Relaxed structures from a DFT study of interstitial H near the interface of amorphous HfO2 on amorphous InGaZnO4

They can include metastable forms and reference structures, such as a clean host or a free molecule. Learned potentials proposed many of the starting structures, and made any amorphous part.

A periodic cell (Ga20HHf40In20O160Zn20, charge -1), relaxed in HSE06:
261
Lattice="11 0 0 0 11 0 0 0 26.3517" pbc="T T T"
O 7.899 1.077 0.053
O 6.055 8.42 0.106
In 1.724 9.326 0.241
O 4.35 5.738 0.44
O 5.193 0.1 0.473
Ga 0.856 4.34 0.725
O 3.433 8.289 0.671
In 9.568 2.134 0.913
O 10.382 5.607 0.876
Zn 5.236 2.038 1.013
O 0.207 7.976 1.121
O 7.655 9.798 1.515
Zn 6.975 7.478 1.578
O 7.185 5.413 1.676
In 4.854 9.572 1.806
O 0.752 10.301 1.846
In 1.885 1.046 1.914
In 9.703 9.56 1.859
O 0.762 2.848 1.992
O 1.839 5.378 1.979
Zn 7.279 0.609 2.062
O 3.647 2.156 2.199
Ga 8.995 5.512 2.222
In 3.634 6.614 2.215
O 8.789 7.456 2.276
O 6.625 2.423 2.368
Ga 0.649 6.776 2.462
O 9.279 0.856 2.636
O 9.24 3.667 2.635
O 5.359 7.759 2.763
O 3.215 10.448 2.8
Zn 2.96 3.785 2.899
Zn 6.206 4.218 2.936
O 1.981 7.834 3.116
O 5.855 10.85 3.384
O 4.502 4.903 3.458
O 10.458 5.932 3.619
Ga 1.648 9.627 3.563
Zn 4.239 0.93 3.702
In 0.113 3.862 3.8
Zn 8.168 2.455 3.858
O 10.305 9.3 3.906
O 1.239 0.612 4.082
O 7.643 6.014 4.454
In 9.118 7.61 4.499
In 10.209 0.376 4.581
O 2.005 4.036 4.574
In 5.796 7.223 4.735
Ga 6.851 10.394 4.83
O 3.696 6.871 4.917
O 6.756 3.306 4.992
O 7.297 8.666 4.956
O 8.179 0.692 5.191
O 10.218 2.624 5.167
O 3.752 1.707 5.384
O 2.115 9.461 5.406
In 3.632 4.881 5.545
Ga 7.258 4.854 5.827
In 2.042 0.616 6.082
Zn 5.437 2.173 6.058
Ga 3.036 8.049 6.117
O 5.991 0.102 6.309
O 5.65 5.66 6.285
O 9.937 7.489 6.418
O 10.994 10.716 6.452
O 4.784 8.491 6.71
Zn 0.403 8.763 6.753
Ga 10.627 3.039 6.935
Ga 7.751 0.969 7.068
O 0.12 4.763 7.287
O 8.354 4.911 7.274
O 1.848 7.417 7.333
Ga 9.803 6.061 7.541
Ga 4.922 10.155 7.478
O 1.013 1.914 7.572
O 3.314 4.534 7.556
O 9.195 2.118 7.704
O 6.484 2.252 7.685
Zn 5.583 6.985 7.739
O 3.182 10.729 7.696
O 8.463 10.529 7.966
Zn 1.736 5.611 8.076
In 10.392 0.344 8.364
O 7.198 7.324 8.712
O 0.667 9.518 8.785
In 7.778 3.522 8.862
O 5.793 10.431 9.041
Zn 2.014 2.266 9.151
O 10.391 6.704 9.224
Ga 2.413 10.025 9.247
Ga 4.188 4.555 9.27
O 4.514 6.467 9.259
In 7.621 9.238 9.307
Zn 5.534 1.414 9.443
O 3.933 2.691 9.541
O 9.352 4.109 9.959
O 6.067 4.513 10.01
Ga 10.977 8.321 10.017
O 3.657 8.922 10.016
O 2.412 5.396 10.094
O 2.157 0.478 10.282
O 10.122 0.675 10.321
O 7.178 2.068 10.296
Ga 3.181 7.139 10.539
Ga 9.673 5.716 10.648
In 6.36 6.609 10.552
O 9.33 8.885 10.567
O 1.371 2.766 10.944
O 1.436 7.885 11.067
O 6.521 8.783 11.101
Ga 4.939 9.811 11.106
O 4.968 0.65 11.254
Zn 0.624 0.57 11.539
In 8.522 1.094 11.543
In 3.33 1.866 11.563
Ga 1.697 4.428 11.63
O 8.213 6.349 11.581
Zn 6.616 3.356 11.713
O 10.981 5.219 11.887
O 4.566 6.748 11.885
O 3.504 3.947 12.127
H 5.92 1.088 12.35
In 9.857 3.294 12.386
In 8.629 8.482 12.499
O 0.376 9.943 12.606
O 4.316 9.458 12.827
O 6.583 1.6 12.921
Ga 4.458 5.242 12.914
Ga 1.073 8.305 12.958
O 8.307 10.594 12.987
O 10.874 1.525 13.226
O 6.188 4.539 13.191
O 2.75 1.092 13.392
O 10.407 7.487 13.37
O 2.03 6.695 13.456
Zn 5.559 8.251 13.527
O 1.19 3.94 13.592
Zn 7.795 5.798 13.688
O 7.286 7.649 13.787
Zn 10.22 10.725 13.915
O 9.416 4.624 14.025
Hf 0.217 5.733 14.132
Zn 3.262 10.339 14.15
Hf 1.405 2.129 14.456
Hf 7.284 0.875 14.737
O 4.241 5.498 14.742
O 1.869 8.845 14.765
O 5.603 2.267 15.315
Hf 2.984 7.139 15.288
O 4.746 8.16 15.354
O 8.911 10.824 15.446
Hf 5.667 4.244 15.453
O 0.654 0.314 15.554
O 8.411 2.344 15.602
O 7.352 5.187 15.667
O 1.637 5.682 15.838
O 6.021 10.783 15.802
O 2.826 2.581 15.93
O 0.063 2.794 15.944
O 10.198 6.012 15.937
O 3.31 10.698 16.08
Hf 9.19 4.255 16.175
Hf 9.968 1.126 16.538
Hf 4.425 1.252 16.631
Hf 1.325 9.748 16.718
Hf 5.816 8.989 16.842
O 7.497 8.013 16.966
O 10.805 8.268 17.148
O 2.409 7.861 17.168
O 5.404 4.359 17.399
Hf 0.585 6.416 17.449
Hf 1.721 3.34 17.515
O 10.869 4.343 17.668
O 10.459 10.61 17.832
O 8.3 4.612 17.959
O 5.078 7.407 17.978
O 5.82 1.481 18.1
Hf 9.038 8.759 18.143
Hf 6.744 6.095 18.191
O 9.306 1.977 18.265
O 3.447 2.295 18.325
O 2.241 10.287 18.381
O 2.086 5.148 18.571
O 5.07 9.932 18.558
O 7.929 10.389 18.571
O 1.004 1.993 18.726
Hf 3.512 8.515 19.05
Hf 5.209 3.234 19.188
O 8.126 7.193 19.225
Hf 9.797 3.763 19.292
O 10.58 6.151 19.33
Hf 9.662 0.418 19.63
Hf 2.531 0.848 19.734
O 1.651 7.783 19.723
Hf 6.292 0.257 19.77
O 5.84 5.306 19.758
O 9.971 8.986 19.976
O 6.824 2.53 20.206
O 4.542 1.28 20.418
Hf 1.357 5.769 20.38
O 8.619 4.777 20.533
O 0.503 0.181 20.638
O 2.972 9.934 20.648
O 9.689 2.195 20.733
O 0.383 4.049 20.743
O 4.242 7.613 20.696
O 4.153 3.841 20.816
O 8.098 0.17 20.923
Hf 9.247 6.676 20.918
Hf 0.771 9.133 21.062
O 2.252 2.017 21.424
O 5.98 9.924 21.468
Hf 4.654 5.733 21.616
Hf 7.518 3.582 21.764
O 0.142 7.032 21.763
Hf 0.352 2.249 21.876
O 7.917 7.825 21.883
O 2.527 5.932 21.992
Hf 4.116 2.342 22.34
O 6.49 5.229 22.317
Hf 4.172 9.23 22.276
Hf 7.898 9.778 22.391
O 2.066 8.69 22.621
O 10.074 9.555 22.582
O 4.026 0.234 22.862
O 6.157 2.45 22.906
O 8.924 5.611 22.861
O 5.079 7.4 23.113
O 8.73 2.88 23.231
O 4.134 4.297 23.229
O 0.589 0.827 23.46
O 0.396 3.399 23.534
Hf 1.521 6.964 23.452
Hf 7.238 6.737 23.581
O 8.511 0.122 24.011
O 7.251 8.781 24.117
O 3.252 2.123 24.315
Hf 9.684 4.422 24.34
Hf 10.396 10.419 24.38
O 3.958 9.28 24.518
O 6.12 0.325 24.581
Hf 7.334 1.988 24.562
O 0.08 6.029 24.594
O 2.942 6.352 24.704
Hf 4.123 0.251 24.883
O 5.881 5.862 24.908
O 0.61 8.639 24.901
Hf 1.192 2.067 25.003
Hf 3.977 4.368 25.19
O 8.489 6.381 25.253
Hf 4.567 7.431 25.331
O 8.204 3.631 25.549
O 5.535 3.1 25.764
Hf 7.274 10.036 25.788
O 10.801 0.801 25.925
O 10.715 3.332 25.939
Hf 10.151 7.282 25.869
O 9.303 9.259 25.896
O 2.23 3.703 26.003
O 2.377 0.385 26.121
Zn 6.811 4.794 26.247

A periodic cell (Ga20HHf40In20O160Zn20, net moment 1 μB), relaxed in HSE06:
261
Lattice="11 0 0 0 11 0 0 0 26.3517" pbc="T T T"
O 7.873 1.063 0.059
O 6.052 8.421 0.104
In 1.72 9.334 0.24
O 4.364 5.733 0.431
O 5.182 0.102 0.478
Ga 0.877 4.35 0.726
O 3.432 8.294 0.668
In 9.524 2.164 0.883
O 10.396 5.619 0.881
Zn 5.241 2.037 1.006
O 0.206 7.989 1.127
O 7.657 9.794 1.521
Zn 6.987 7.498 1.572
O 7.195 5.429 1.679
In 4.851 9.579 1.813
In 1.896 1.059 1.914
In 9.711 9.573 1.857
O 0.76 10.313 1.858
O 0.811 2.878 2.013
O 1.853 5.4 1.979
Zn 7.275 0.601 2.078
O 3.663 2.17 2.208
Ga 9.009 5.524 2.224
In 3.639 6.627 2.186
O 8.792 7.464 2.295
O 6.622 2.431 2.376
Ga 0.661 6.793 2.469
O 9.267 0.891 2.643
O 9.253 3.681 2.628
O 5.362 7.761 2.757
O 3.223 10.462 2.818
Zn 2.961 3.798 2.905
Zn 6.199 4.23 2.91
O 1.993 7.846 3.135
O 5.866 10.853 3.418
O 4.514 4.931 3.471
O 10.473 5.946 3.627
Ga 1.659 9.641 3.574
Zn 4.254 0.948 3.705
Zn 8.17 2.47 3.835
In 0.126 3.878 3.794
O 10.302 9.322 3.915
O 1.243 0.625 4.095
O 7.676 6.006 4.489
In 9.121 7.629 4.496
In 10.21 0.395 4.581
O 2.017 4.056 4.594
In 5.819 7.19 4.706
Ga 6.846 10.393 4.875
O 6.795 3.3 5.029
O 3.727 6.905 4.978
O 7.285 8.66 4.99
O 8.186 0.689 5.223
O 10.232 2.646 5.173
O 3.773 1.716 5.397
O 2.106 9.48 5.438
In 3.651 4.899 5.545
Ga 7.286 4.849 5.866
In 2.046 0.65 6.086
Zn 5.457 2.193 6.063
Ga 3.057 8.087 6.162
O 5.676 5.661 6.301
O 6.017 0.117 6.378
O 9.955 7.532 6.416
O 10.985 10.764 6.481
Zn 0.419 8.817 6.728
O 4.773 8.555 6.796
Ga 10.652 3.064 6.923
Ga 7.766 1.013 7.076
O 0.128 4.784 7.325
O 8.376 4.933 7.339
O 1.848 7.463 7.373
Ga 9.824 6.106 7.522
O 1.023 1.948 7.595
O 3.336 4.537 7.565
Ga 4.917 10.213 7.551
O 9.212 2.174 7.731
O 6.497 2.295 7.713
Zn 5.629 7.028 7.71
O 3.181 10.815 7.734
O 8.46 10.606 8.042
Zn 1.765 5.642 8.053
In 10.4 0.396 8.406
O 7.239 7.349 8.696
O 0.674 9.587 8.828
In 7.84 3.528 8.91
Zn 1.998 2.342 9.171
Ga 4.234 4.594 9.25
O 4.567 6.515 9.246
O 10.395 6.703 9.227
O 5.742 10.522 9.158
In 7.654 9.246 9.311
Ga 2.413 10.1 9.268
Zn 5.56 1.528 9.422
O 3.929 2.722 9.605
O 6.095 4.513 9.99
Ga 0.004 8.329 10.012
O 3.661 8.991 10.025
O 2.477 5.452 10.056
O 9.322 4.041 10.24
O 2.173 0.548 10.34
O 7.235 2.061 10.325
O 10.153 0.831 10.376
In 6.381 6.617 10.533
Ga 3.224 7.194 10.51
O 9.368 8.922 10.563
Ga 9.703 5.754 10.669
O 1.299 2.918 10.937
O 1.468 7.896 11.06
O 6.552 8.795 11.075
Ga 4.997 9.834 11.072
O 5.013 0.753 11.391
O 8.232 6.384 11.546
Zn 0.633 0.426 11.58
In 8.483 0.943 11.585
In 3.266 1.96 11.604
Ga 1.779 4.579 11.604
Zn 6.645 3.317 11.758
O 0.073 5.332 11.853
O 4.584 6.786 11.869
H 5.708 0.996 12.079
In 10.215 3.268 12.163
O 3.495 4.003 12.161
In 8.65 8.409 12.5
O 0.329 9.864 12.626
O 4.403 9.532 12.807
O 6.883 1.66 12.928
Ga 4.485 5.297 12.919
Ga 1.077 8.237 12.961
O 8.314 10.453 12.995
O 10.732 1.466 13.164
O 6.18 4.541 13.163
O 2.627 1.039 13.325
O 2.046 6.611 13.428
O 10.408 7.439 13.387
O 1.109 3.84 13.548
Zn 5.581 8.271 13.539
Zn 7.826 5.734 13.67
O 7.273 7.573 13.76
O 9.431 4.522 13.903
Zn 10.165 10.629 13.956
Hf 0.196 5.67 14.12
Zn 3.253 10.305 14.123
Hf 1.323 2.052 14.478
O 4.256 5.488 14.749
O 1.878 8.794 14.715
Hf 7.235 0.887 14.753
O 5.521 2.236 15.257
Hf 2.976 7.102 15.288
O 4.72 8.159 15.335
Hf 5.667 4.213 15.438
O 0.563 0.253 15.5
O 8.833 10.8 15.466
O 7.365 5.136 15.616
O 8.336 2.32 15.672
O 1.615 5.638 15.818
O 5.926 10.765 15.791
O 2.747 2.531 15.893
O 10.986 2.74 15.93
O 10.166 5.961 15.891
O 3.215 10.699 16.038
Hf 9.165 4.209 16.152
Hf 9.899 1.085 16.558
Hf 4.393 1.208 16.614
Hf 1.302 9.72 16.71
Hf 5.808 8.965 16.836
O 7.486 7.979 16.963
O 2.376 7.84 17.145
O 10.773 8.232 17.12
O 5.41 4.338 17.377
Hf 0.548 6.379 17.424
Hf 1.7 3.319 17.508
O 10.848 4.313 17.648
O 10.451 10.581 17.829
O 8.292 4.595 17.939
O 5.058 7.386 17.959
O 5.799 1.461 18.072
Hf 9.024 8.737 18.143
Hf 6.74 6.078 18.194
O 9.285 1.944 18.291
O 3.43 2.283 18.294
O 2.221 10.27 18.362
O 2.064 5.132 18.548
O 5.046 9.919 18.532
O 7.912 10.367 18.558
O 0.987 1.978 18.72
Hf 3.501 8.495 19.044
Hf 5.195 3.211 19.17
O 8.115 7.175 19.229
Hf 9.786 3.739 19.289
O 10.568 6.135 19.313
Hf 9.658 0.389 19.648
Hf 2.517 0.829 19.726
O 5.829 5.286 19.746
O 1.643 7.77 19.713
Hf 6.283 0.245 19.756
O 9.963 8.986 19.97
O 6.808 2.502 20.189
O 4.524 1.264 20.394
Hf 1.35 5.759 20.365
O 8.608 4.754 20.527
O 0.504 0.166 20.636
O 2.964 9.918 20.632
O 9.678 2.177 20.75
O 0.374 4.037 20.728
O 4.236 7.597 20.684
O 4.147 3.824 20.803
O 8.084 0.155 20.916
Hf 9.241 6.653 20.921
Hf 0.766 9.116 21.059
O 2.245 2.007 21.41
O 5.97 9.912 21.454
Hf 4.651 5.715 21.608
Hf 7.503 3.555 21.753
O 0.138 7.021 21.75
Hf 0.35 2.243 21.876
O 7.915 7.817 21.876
O 2.52 5.914 21.979
Hf 4.106 2.329 22.329
O 6.492 5.213 22.305
Hf 4.168 9.219 22.267
Hf 7.889 9.769 22.392
O 2.064 8.675 22.614
O 10.065 9.554 22.578
O 4.015 0.223 22.852
O 6.142 2.428 22.894
O 8.933 5.614 22.858
O 5.079 7.39 23.104
O 4.134 4.288 23.218
O 8.693 2.897 23.255
Hf 1.524 6.947 23.444
O 0.586 0.825 23.461
O 0.38 3.395 23.532
Hf 7.241 6.727 23.57
O 8.499 0.113 24.014
O 7.249 8.766 24.116
O 3.248 2.116 24.306
Hf 9.681 4.421 24.35
Hf 10.388 10.421 24.378
O 3.954 9.271 24.51
O 6.109 0.313 24.579
Hf 7.302 1.992 24.576
O 0.084 6.027 24.593
O 2.95 6.344 24.696
Hf 4.114 0.243 24.875
O 5.888 5.852 24.898
O 0.607 8.64 24.901
Hf 1.188 2.068 25.006
Hf 3.988 4.363 25.179
O 8.496 6.356 25.253
Hf 4.573 7.428 25.319
O 8.233 3.601 25.605
O 5.555 3.088 25.744
Hf 7.273 10.031 25.786
O 10.783 0.812 25.924
O 10.736 3.344 25.948
Hf 10.157 7.282 25.868
O 9.299 9.254 25.898
O 2.246 3.702 26
O 2.37 0.39 26.121
Zn 6.842 4.814 26.241
